Relaxed structures from a DFT study of Mg at the Σ3 (112)[1-10] symmetric tilt grain boundary in fcc Cu

They can include metastable forms and reference structures, such as a clean host or a free molecule. Learned potentials proposed many of the starting structures, and made any amorphous part.

A periodic cell (Cu231Mg), relaxed in r2SCAN with the first 20 atoms held:
232
Lattice="5.0567 6.1932 0 -5.0567 6.1932 0 0 0 42.5377" pbc="T T T"
Cu 0 0.061 0.922
Cu -1.264 4.151 0.874
Cu 1.264 4.15 0.874
Cu -2.528 6.254 0.922
Cu 0 6.254 0.922
Cu 2.528 6.254 0.922
Cu -1.264 10.344 0.874
Cu 1.264 10.344 0.874
Cu -2.529 3.63 40.982
Cu 0 3.63 40.982
Cu 2.529 3.63 40.982
Cu 0 9.823 40.982
Cu -3.793 5.758 41.424
Cu -1.264 5.758 41.424
Cu 1.264 5.758 41.424
Cu 3.793 5.758 41.424
Cu -1.264 1.926 42.401
Cu 1.264 1.926 42.401
Cu -1.264 8.119 42.401
Cu 1.264 8.119 42.401
Cu 0.001 2.322 2.022
Cu -2.527 8.515 2.022
Cu 0.001 8.515 2.022
Cu 2.53 8.515 2.022
Cu -3.791 6.564 2.95
Cu -1.263 6.564 2.951
Cu 1.266 6.564 2.951
Cu 3.794 6.564 2.95
Cu -2.526 4.478 3.243
Cu 0.003 4.478 3.243
Cu 2.531 4.478 3.243
Cu 0.002 10.671 3.243
Cu -1.262 2.506 4.205
Cu 1.266 2.506 4.205
Cu -1.262 8.699 4.205
Cu 1.266 8.699 4.205
Cu 0.001 0.446 5.021
Cu -2.527 6.639 5.021
Cu 0.001 6.639 5.021
Cu 2.529 6.639 5.021
Cu -1.264 4.574 5.555
Cu 1.264 4.574 5.556
Cu -1.264 10.767 5.556
Cu 1.264 10.767 5.556
Cu 0 2.533 6.389
Cu -2.529 8.726 6.388
Cu 0 8.726 6.389
Cu 2.528 8.726 6.389
Cu -3.794 6.65 7.146
Cu -1.266 6.651 7.147
Cu 1.263 6.65 7.147
Cu 3.791 6.651 7.147
Cu -2.531 4.588 7.795
Cu -0.003 4.588 7.795
Cu 2.525 4.588 7.795
Cu -0.003 10.781 7.795
Cu -1.267 2.529 8.571
Cu 1.261 2.529 8.57
Cu -1.267 8.723 8.571
Cu 1.261 8.722 8.57
Cu -0.004 0.459 9.307
Cu -2.533 6.652 9.307
Cu -0.004 6.652 9.307
Cu 2.524 6.652 9.307
Cu -1.27 4.588 10.001
Cu 1.259 4.588 10.001
Cu -1.27 10.782 10.001
Cu 1.259 10.781 10.001
Cu -0.006 2.525 10.754
Cu -2.534 8.718 10.754
Cu -0.006 8.718 10.754
Cu 2.523 8.718 10.754
Cu -3.799 6.651 11.483
Cu -1.271 6.651 11.482
Cu 1.258 6.651 11.483
Cu 3.786 6.651 11.483
Cu -2.536 4.585 12.192
Cu -0.008 4.585 12.192
Cu 2.521 4.585 12.193
Cu -0.008 10.778 12.193
Cu -1.272 2.521 12.943
Cu 1.255 2.52 12.943
Cu -1.272 8.714 12.943
Cu 1.257 8.714 12.943
Cu -0.01 0.455 13.662
Cu -2.538 6.648 13.66
Cu -0.009 6.648 13.66
Cu 2.52 6.648 13.662
Cu -1.274 4.581 14.378
Cu 1.253 4.582 14.376
Cu -1.274 10.774 14.378
Cu 1.255 10.775 14.376
Cu -0.011 2.517 15.14
Cu -2.541 8.71 15.138
Cu -0.008 8.71 15.138
Cu 2.519 8.71 15.14
Cu -1.276 6.646 15.834
Cu 3.781 6.643 15.841
Cu -3.805 6.651 15.837
Cu 1.254 6.65 15.837
Cu -2.543 4.576 16.557
Cu -0.011 4.576 16.557
Cu 2.508 4.578 16.553
Cu -0.005 10.771 16.554
Cu -1.277 2.498 17.342
Cu -1.277 8.703 17.334
Cu 1.25 2.518 17.353
Cu 1.252 8.711 17.353
Cu -0.007 0.455 18.01
Cu -2.545 6.64 17.996
Cu -0.011 6.64 17.996
Cu 2.508 6.648 18.01
Cu -1.279 4.53 18.711
Cu -1.279 10.772 18.69
Cu 1.249 4.574 18.759
Cu 1.25 10.766 18.758
Cu -0.009 2.522 19.61
Cu -2.525 8.711 19.587
Cu -0.032 8.711 19.588
Cu 2.509 8.715 19.61
Cu -1.278 6.524 20.092
Cu -3.796 6.642 20.148
Cu 1.24 6.643 20.148
Cu 3.779 6.641 20.127
Cu -1.278 10.411 21.047
Cu -1.278 4.072 21.118
Cu 1.278 4.026 21.153
Cu 1.223 10.22 21.153
Cu -2.564 5.937 22.088
Cu 0.006 5.936 22.087
Cu 2.514 6 22.099
Cu -0.016 12.194 22.099
Mg -1.28 8.148 22.163
Cu -1.28 1.913 22.327
Cu 1.193 1.881 22.429
Cu 1.304 8.075 22.427
Cu -2.533 3.852 23.353
Cu -0.026 3.852 23.353
Cu 2.498 3.893 23.356
Cu 0 10.087 23.355
Cu -3.798 5.939 24.174
Cu -1.279 5.918 24.168
Cu 1.24 5.939 24.174
Cu 3.778 5.929 24.172
Cu -0.022 1.794 24.716
Cu -2.545 7.997 24.713
Cu -0.01 7.997 24.713
Cu 2.523 7.987 24.716
Cu -1.278 3.827 25.546
Cu 1.246 3.831 25.539
Cu -1.277 10.022 25.529
Cu 1.256 10.025 25.539
Cu -2.539 5.896 26.296
Cu -0.014 5.896 26.296
Cu 2.515 5.892 26.294
Cu -0.012 12.085 26.294
Cu -1.275 1.755 26.949
Cu 1.25 1.758 26.949
Cu -1.275 7.952 26.942
Cu 1.256 7.951 26.949
Cu -2.54 3.807 27.721
Cu -0.011 3.807 27.721
Cu 2.518 3.806 27.716
Cu -0.012 10 27.716
Cu -3.803 5.868 28.453
Cu -1.274 5.869 28.454
Cu 1.255 5.868 28.453
Cu 3.782 5.867 28.453
Cu -2.537 7.925 29.148
Cu -0.009 7.925 29.148
Cu -0.009 1.731 29.151
Cu 2.52 7.925 29.151
Cu -1.273 3.785 29.898
Cu 1.256 3.785 29.898
Cu -1.273 9.978 29.897
Cu 1.255 9.979 29.898
Cu -2.536 5.843 30.627
Cu -0.008 5.843 30.626
Cu 2.521 5.843 30.626
Cu -0.008 12.037 30.626
Cu -1.271 1.707 31.34
Cu 1.258 1.707 31.338
Cu -1.271 7.9 31.338
Cu 1.257 7.9 31.338
Cu -2.535 3.762 32.081
Cu -0.007 3.762 32.081
Cu 2.522 3.762 32.08
Cu -0.007 9.955 32.08
Cu -3.798 5.818 32.805
Cu -1.27 5.818 32.805
Cu 1.259 5.818 32.805
Cu 3.787 5.818 32.805
Cu -0.005 1.684 33.52
Cu -2.533 7.877 33.519
Cu -0.005 7.877 33.519
Cu 2.523 7.877 33.52
Cu -1.268 3.739 34.269
Cu 1.26 3.739 34.269
Cu -1.269 9.932 34.269
Cu 1.26 9.932 34.269
Cu -2.532 5.795 34.983
Cu -0.003 5.795 34.983
Cu 2.525 5.795 34.983
Cu -0.004 11.988 34.983
Cu -1.267 1.662 35.695
Cu 1.262 1.662 35.695
Cu -1.267 7.855 35.695
Cu 1.261 7.855 35.695
Cu -2.531 3.716 36.469
Cu -0.002 3.716 36.469
Cu 2.526 3.716 36.469
Cu -0.002 9.909 36.469
Cu -3.794 5.768 37.155
Cu -1.266 5.768 37.155
Cu 1.263 5.768 37.155
Cu 3.791 5.768 37.155
Cu -0.001 1.64 37.861
Cu -2.529 7.833 37.861
Cu -0.001 7.833 37.861
Cu 2.527 7.833 37.861
Cu -1.265 3.69 38.69
Cu 1.264 3.69 38.69
Cu -1.264 9.884 38.69
Cu 1.264 9.884 38.69
Cu -2.528 5.738 39.31
Cu 0 5.738 39.31
Cu 2.528 5.738 39.31
Cu 0 11.932 39.31
Cu -1.263 1.616 40.016
Cu 1.265 1.615 40.016
Cu -1.263 7.809 40.016
Cu 1.265 7.809 40.016

A periodic cell (Cu231Mg), relaxed in r2SCAN with the first 20 atoms held:
232
Lattice="5.0567 6.1932 0 -5.0567 6.1932 0 0 0 42.5377" pbc="T T T"
Cu 0 0.061 0.922
Cu -1.264 4.151 0.874
Cu 1.264 4.15 0.874
Cu -2.528 6.254 0.922
Cu 0 6.254 0.922
Cu 2.528 6.254 0.922
Cu -1.264 10.344 0.874
Cu 1.264 10.344 0.874
Cu -2.529 3.63 40.982
Cu 0 3.63 40.982
Cu 2.529 3.63 40.982
Cu 0 9.823 40.982
Cu -3.793 5.758 41.424
Cu -1.264 5.758 41.424
Cu 1.264 5.758 41.424
Cu 3.793 5.758 41.424
Cu -1.264 1.926 42.401
Cu 1.264 1.926 42.401
Cu -1.264 8.119 42.401
Cu 1.264 8.119 42.401
Cu 0.001 2.329 2.023
Cu -2.527 8.522 2.023
Cu 0.001 8.522 2.023
Cu 2.53 8.522 2.023
Cu -3.791 6.58 2.956
Cu -1.263 6.58 2.956
Cu 1.266 6.58 2.956
Cu 3.794 6.58 2.956
Cu -2.525 4.495 3.234
Cu 0.003 4.495 3.235
Cu 2.531 4.495 3.234
Cu 0.003 10.688 3.235
Cu -1.262 2.534 4.207
Cu 1.267 2.534 4.207
Cu -1.262 8.727 4.207
Cu 1.267 8.727 4.207
Cu 0.001 0.484 5.027
Cu -2.527 6.677 5.027
Cu 0.002 6.678 5.027
Cu 2.53 6.677 5.027
Cu -1.263 4.613 5.551
Cu 1.265 4.613 5.552
Cu -1.263 10.806 5.551
Cu 1.265 10.806 5.551
Cu 0 2.579 6.392
Cu -2.528 8.772 6.392
Cu 0.001 8.772 6.392
Cu 2.529 8.772 6.392
Cu -3.794 6.701 7.153
Cu -1.265 6.701 7.153
Cu 1.264 6.701 7.153
Cu 3.792 6.701 7.153
Cu -2.531 4.641 7.795
Cu -0.003 4.641 7.796
Cu 2.526 4.641 7.796
Cu -0.002 10.834 7.796
Cu -1.267 2.587 8.576
Cu 1.262 2.587 8.576
Cu -1.267 8.781 8.576
Cu 1.262 8.78 8.576
Cu -0.004 0.52 9.314
Cu -2.532 6.713 9.314
Cu -0.003 6.713 9.314
Cu 2.525 6.713 9.314
Cu -3.797 4.653 10.005
Cu -1.269 4.653 10.005
Cu 1.259 4.653 10.005
Cu 3.788 4.653 10.005
Cu -0.005 2.594 10.762
Cu -2.533 8.787 10.762
Cu -0.005 8.787 10.762
Cu 2.524 8.787 10.762
Cu -3.799 6.723 11.491
Cu -1.27 6.723 11.491
Cu 1.259 6.723 11.491
Cu 3.787 6.723 11.491
Cu -2.535 4.66 12.198
Cu -0.007 4.66 12.198
Cu 2.522 4.661 12.198
Cu -0.007 10.854 12.197
Cu -1.271 2.6 12.955
Cu 1.257 2.599 12.954
Cu -1.271 8.793 12.954
Cu 1.257 8.793 12.955
Cu -0.008 0.538 13.672
Cu -2.536 6.731 13.671
Cu -0.008 6.731 13.672
Cu 2.52 6.731 13.673
Cu -3.801 4.666 14.382
Cu -1.274 4.666 14.382
Cu 1.254 4.666 14.381
Cu 3.784 4.666 14.381
Cu -0.01 2.605 15.158
Cu -2.538 8.798 15.156
Cu -0.009 8.798 15.158
Cu 2.519 8.799 15.158
Cu -3.803 6.742 15.848
Cu -1.275 6.741 15.848
Cu 1.254 6.741 15.851
Cu 3.782 6.741 15.851
Cu -2.54 4.671 16.557
Cu -0.014 4.671 16.555
Cu 2.517 4.673 16.552
Cu -0.009 10.865 16.555
Cu -1.277 2.612 17.383
Cu 1.253 2.613 17.38
Cu -1.276 8.806 17.38
Cu 1.253 8.805 17.383
Cu -0.01 0.562 18.011
Cu -2.541 6.753 18.009
Cu -0.014 6.755 18.011
Cu 2.516 6.758 18.016
Cu -3.805 4.671 18.721
Cu -1.278 4.671 18.721
Cu 1.251 4.682 18.707
Cu 3.78 4.682 18.707
Cu -0.012 2.655 19.674
Cu -2.542 8.849 19.673
Cu -0.015 8.848 19.675
Cu 2.515 8.85 19.693
Cu -3.803 6.695 20.128
Cu -1.281 6.696 20.128
Cu 1.245 6.724 20.135
Cu 3.785 6.725 20.135
Cu -1.275 4.351 21.122
Cu 1.244 4.389 21.089
Cu 1.248 10.544 21.122
Cu -1.271 10.582 21.089
Cu 1.242 2.145 21.997
Cu -1.275 8.338 21.998
Cu -1.279 2.123 22.107
Cu 1.246 8.316 22.107
Cu -0.005 0.028 22.195
Cu -2.543 6.211 22.194
Cu -0.024 6.222 22.195
Cu 2.514 6.238 22.175
Cu 2.512 3.98 23.222
Cu -2.545 3.909 23.281
Cu 0.014 3.888 23.28
Cu -0.046 10.081 23.28
Cu -3.839 5.79 24.221
Cu -1.251 5.79 24.221
Cu 1.256 5.86 24.217
Cu 3.768 5.86 24.216
Mg -2.545 7.95 24.434
Cu -0.07 1.745 24.535
Cu 0.037 7.938 24.535
Cu 2.512 7.952 24.508
Cu -1.287 3.717 25.5
Cu 1.228 3.765 25.502
Cu 1.254 9.911 25.5
Cu -1.26 9.959 25.5
Cu -2.544 5.793 26.306
Cu -0.023 5.821 26.306
Cu 2.513 5.809 26.303
Cu -0.008 12.014 26.306
Cu -1.284 1.673 26.867
Cu 1.24 1.683 26.883
Cu -1.267 7.877 26.882
Cu 1.257 7.866 26.867
Cu -2.542 3.713 27.694
Cu -0.02 3.721 27.688
Cu 2.515 3.717 27.675
Cu -0.007 9.915 27.688
Cu -3.804 5.789 28.444
Cu -1.278 5.789 28.444
Cu 1.251 5.786 28.439
Cu 3.781 5.786 28.439
Cu -0.016 1.655 29.108
Cu -2.539 7.849 29.102
Cu -0.005 7.849 29.108
Cu 2.518 7.845 29.104
Cu -1.275 3.71 29.875
Cu 1.255 3.709 29.869
Cu -1.276 9.902 29.869
Cu 1.254 9.903 29.875
Cu -2.538 5.775 30.61
Cu -0.008 5.774 30.608
Cu 2.519 5.774 30.607
Cu -0.011 11.967 30.608
Cu -1.274 1.642 31.31
Cu 1.256 1.642 31.306
Cu -1.272 7.835 31.306
Cu 1.258 7.835 31.31
Cu -2.536 3.701 32.061
Cu -0.007 3.701 32.059
Cu 2.52 3.701 32.058
Cu -0.009 9.895 32.059
Cu -3.8 5.763 32.788
Cu -1.271 5.763 32.788
Cu 1.257 5.763 32.787
Cu 3.785 5.763 32.787
Cu -0.006 1.632 33.498
Cu -2.534 7.826 33.497
Cu -0.006 7.825 33.498
Cu 2.522 7.825 33.501
Cu -1.269 3.692 34.252
Cu 1.259 3.692 34.252
Cu -1.27 9.886 34.252
Cu 1.259 9.885 34.252
Cu -2.533 5.753 34.969
Cu -0.004 5.753 34.969
Cu 2.524 5.753 34.969
Cu -0.005 11.946 34.969
Cu -1.267 1.624 35.682
Cu 1.261 1.625 35.681
Cu -1.268 7.818 35.681
Cu 1.26 7.817 35.682
Cu -2.532 3.684 36.456
Cu -0.003 3.684 36.456
Cu 2.525 3.684 36.456
Cu -0.003 9.877 36.456
Cu -3.795 5.741 37.146
Cu -1.266 5.741 37.145
Cu 1.262 5.741 37.146
Cu 3.79 5.741 37.146
Cu -0.001 1.617 37.854
Cu -2.53 7.81 37.854
Cu -0.002 7.81 37.854
Cu 2.527 7.81 37.854
Cu -1.265 3.674 38.681
Cu 1.263 3.674 38.681
Cu -1.265 9.867 38.681
Cu 1.263 9.867 38.681
Cu -2.529 5.725 39.306
Cu 0 5.725 39.307
Cu 2.528 5.725 39.307
Cu 0 11.919 39.307
Cu -1.263 1.609 40.013
Cu 1.265 1.609 40.013
Cu -1.263 7.802 40.013
Cu 1.265 7.802 40.013

A periodic cell (Cu231Mg), relaxed in r2SCAN with the first 20 atoms held:
232
Lattice="5.0567 6.1932 0 -5.0567 6.1932 0 0 0 42.5377" pbc="T T T"
Cu 0 0.061 0.922
Cu -1.264 4.151 0.874
Cu 1.264 4.15 0.874
Cu -2.528 6.254 0.922
Cu 0 6.254 0.922
Cu 2.528 6.254 0.922
Cu -1.264 10.344 0.874
Cu 1.264 10.344 0.874
Cu -2.529 3.63 40.982
Cu 0 3.63 40.982
Cu 2.529 3.63 40.982
Cu 0 9.823 40.982
Cu -3.793 5.758 41.424
Cu -1.264 5.758 41.424
Cu 1.264 5.758 41.424
Cu 3.793 5.758 41.424
Cu -1.264 1.926 42.401
Cu 1.264 1.926 42.401
Cu -1.264 8.119 42.401
Cu 1.264 8.119 42.401
Cu 0.001 2.328 2.024
Cu -2.527 8.522 2.023
Cu 0.001 8.522 2.024
Cu 2.53 8.522 2.023
Cu -3.791 6.579 2.957
Cu -1.263 6.579 2.957
Cu 1.266 6.58 2.957
Cu 3.794 6.579 2.956
Cu -2.525 4.494 3.236
Cu 0.003 4.494 3.236
Cu 2.531 4.494 3.236
Cu 0.003 10.687 3.236
Cu -1.262 2.532 4.208
Cu 1.267 2.532 4.208
Cu -1.262 8.726 4.208
Cu 1.267 8.726 4.208
Cu 0.002 0.482 5.029
Cu -2.527 6.675 5.029
Cu 0.001 6.676 5.029
Cu 2.53 6.675 5.028
Cu -1.263 4.611 5.554
Cu 1.265 4.611 5.554
Cu -1.263 10.804 5.554
Cu 1.265 10.804 5.554
Cu 0.001 2.576 6.394
Cu -2.528 8.77 6.394
Cu 0 8.77 6.394
Cu 2.529 8.77 6.394
Cu -3.793 6.699 7.155
Cu -1.265 6.699 7.155
Cu 1.264 6.699 7.155
Cu 3.792 6.699 7.155
Cu -2.531 4.638 7.798
Cu -0.002 4.638 7.798
Cu 2.526 4.638 7.799
Cu -0.003 10.832 7.798
Cu -1.266 2.584 8.578
Cu 1.262 2.585 8.579
Cu -1.267 8.778 8.579
Cu 1.261 8.778 8.578
Cu -0.004 0.517 9.317
Cu -2.532 6.711 9.317
Cu -0.003 6.71 9.317
Cu 2.525 6.711 9.317
Cu -3.798 4.65 10.008
Cu -1.268 4.65 10.008
Cu 1.26 4.65 10.01
Cu 3.787 4.65 10.009
Cu -0.005 2.591 10.765
Cu -2.533 8.784 10.766
Cu -0.005 8.784 10.765
Cu 2.524 8.784 10.762
Cu -3.799 6.721 11.495
Cu -1.269 6.721 11.495
Cu 1.259 6.721 11.495
Cu 3.786 6.721 11.495
Cu -2.535 4.659 12.2
Cu -0.006 4.659 12.203
Cu 2.522 4.658 12.205
Cu -0.008 10.852 12.203
Cu -1.273 2.598 12.954
Cu 1.256 2.598 12.958
Cu -1.271 8.791 12.958
Cu 1.259 8.791 12.954
Cu -0.01 0.536 13.678
Cu -2.536 6.73 13.675
Cu -0.006 6.729 13.678
Cu 2.52 6.728 13.68
Cu -3.801 4.666 14.384
Cu -1.274 4.666 14.384
Cu 1.256 4.666 14.394
Cu 3.783 4.666 14.394
Cu -0.017 2.605 15.151
Cu -2.537 8.799 15.157
Cu -0.002 8.799 15.151
Cu 2.519 8.792 15.157
Cu -3.803 6.742 15.853
Cu -1.274 6.741 15.853
Cu 1.254 6.739 15.866
Cu 3.782 6.739 15.865
Cu -2.54 4.662 16.554
Cu -0.019 4.677 16.563
Cu 2.517 4.672 16.582
Cu -0.003 10.87 16.563
Cu -1.281 2.608 17.383
Cu 1.239 2.62 17.355
Cu -1.263 8.813 17.355
Cu 1.258 8.801 17.383
Cu -0.001 0.579 18.033
Cu -2.541 6.723 18.016
Cu -0.024 6.772 18.033
Cu 2.516 6.756 18.037
Cu -3.797 4.651 18.729
Cu -1.287 4.651 18.729
Cu 1.22 4.696 18.731
Cu 3.809 4.696 18.732
Cu -0.062 2.643 19.714
Mg -2.542 8.798 19.743
Cu 0.035 8.836 19.715
Cu 2.515 8.832 19.706
Cu -3.849 6.636 20.164
Cu -1.235 6.635 20.165
Cu 1.261 6.708 20.17
Cu 3.769 6.708 20.17
Cu -1.289 4.334 21.147
Cu 1.261 10.528 21.147
Cu 1.215 4.375 21.157
Cu -1.243 10.568 21.157
Cu -0.013 0.027 22.225
Cu -1.286 2.12 22.159
Cu 1.232 2.121 22.181
Cu -2.543 6.222 22.197
Cu -0.016 6.22 22.225
Cu 2.513 6.212 22.214
Cu -1.263 8.315 22.181
Cu 1.254 8.313 22.159
Cu -2.545 3.95 23.313
Cu -0.025 3.947 23.318
Cu 2.512 3.944 23.297
Cu -0.007 10.14 23.319
Cu -3.805 5.894 24.247
Cu -1.285 5.894 24.247
Cu 1.249 5.886 24.249
Cu 3.775 5.886 24.249
Cu -0.021 1.781 24.535
Cu -2.546 7.979 24.532
Cu -0.013 7.974 24.536
Cu 2.511 7.976 24.525
Cu -1.283 3.746 25.501
Cu 1.248 3.745 25.497
Cu -1.282 9.938 25.497
Cu 1.249 9.94 25.501
Cu -2.544 5.797 26.321
Cu -0.016 5.797 26.32
Cu 2.512 5.796 26.321
Cu -0.016 11.99 26.32
Cu -1.28 1.668 26.847
Cu 1.249 1.668 26.848
Cu -1.279 7.862 26.848
Cu 1.251 7.861 26.848
Cu -2.543 3.702 27.687
Cu -0.015 3.703 27.685
Cu 2.513 3.702 27.685
Cu -0.015 9.896 27.685
Cu -3.806 5.774 28.447
Cu -1.278 5.774 28.447
Cu 1.25 5.774 28.446
Cu 3.779 5.774 28.446
Cu -0.012 1.642 29.091
Cu -2.54 7.835 29.091
Cu -0.012 7.835 29.091
Cu 2.517 7.834 29.093
Cu -1.276 3.696 29.871
Cu 1.252 3.696 29.87
Cu -1.276 9.889 29.87
Cu 1.252 9.889 29.871
Cu -2.539 5.763 30.609
Cu -0.011 5.763 30.608
Cu 2.518 5.762 30.608
Cu -0.011 11.956 30.608
Cu -1.273 1.631 31.302
Cu 1.255 1.631 31.301
Cu -1.273 7.824 31.301
Cu 1.255 7.824 31.302
Cu -2.537 3.69 32.058
Cu -0.009 3.69 32.057
Cu 2.519 3.69 32.057
Cu -0.009 9.883 32.057
Cu -3.801 5.753 32.786
Cu -1.272 5.753 32.786
Cu 1.256 5.753 32.786
Cu 3.785 5.753 32.786
Cu -0.007 1.623 33.495
Cu -2.535 7.816 33.494
Cu -0.007 7.817 33.495
Cu 2.521 7.817 33.495
Cu -1.271 3.684 34.25
Cu 1.258 3.684 34.25
Cu -1.271 9.877 34.25
Cu 1.258 9.877 34.25
Cu -2.534 5.746 34.967
Cu -0.005 5.746 34.968
Cu 2.523 5.746 34.968
Cu -0.006 11.939 34.968
Cu -1.269 1.618 35.679
Cu 1.26 1.618 35.679
Cu -1.269 7.811 35.679
Cu 1.26 7.811 35.679
Cu -2.532 3.679 36.455
Cu -0.004 3.679 36.455
Cu 2.524 3.679 36.455
Cu -0.004 9.872 36.455
Cu -3.795 5.736 37.145
Cu -1.267 5.736 37.145
Cu 1.261 5.736 37.145
Cu 3.79 5.736 37.145
Cu -0.002 1.613 37.853
Cu -2.53 7.806 37.853
Cu -0.002 7.806 37.853
Cu 2.527 7.806 37.853
Cu -1.266 3.671 38.68
Cu 1.263 3.671 38.68
Cu -1.265 9.865 38.68
Cu 1.263 9.865 38.68
Cu -2.529 5.723 39.306
Cu -0.001 5.723 39.306
Cu 2.528 5.723 39.306
Cu -0.001 11.916 39.306
Cu -1.264 1.608 40.013
Cu 1.265 1.608 40.013
Cu -1.264 7.801 40.013
Cu 1.264 7.801 40.013
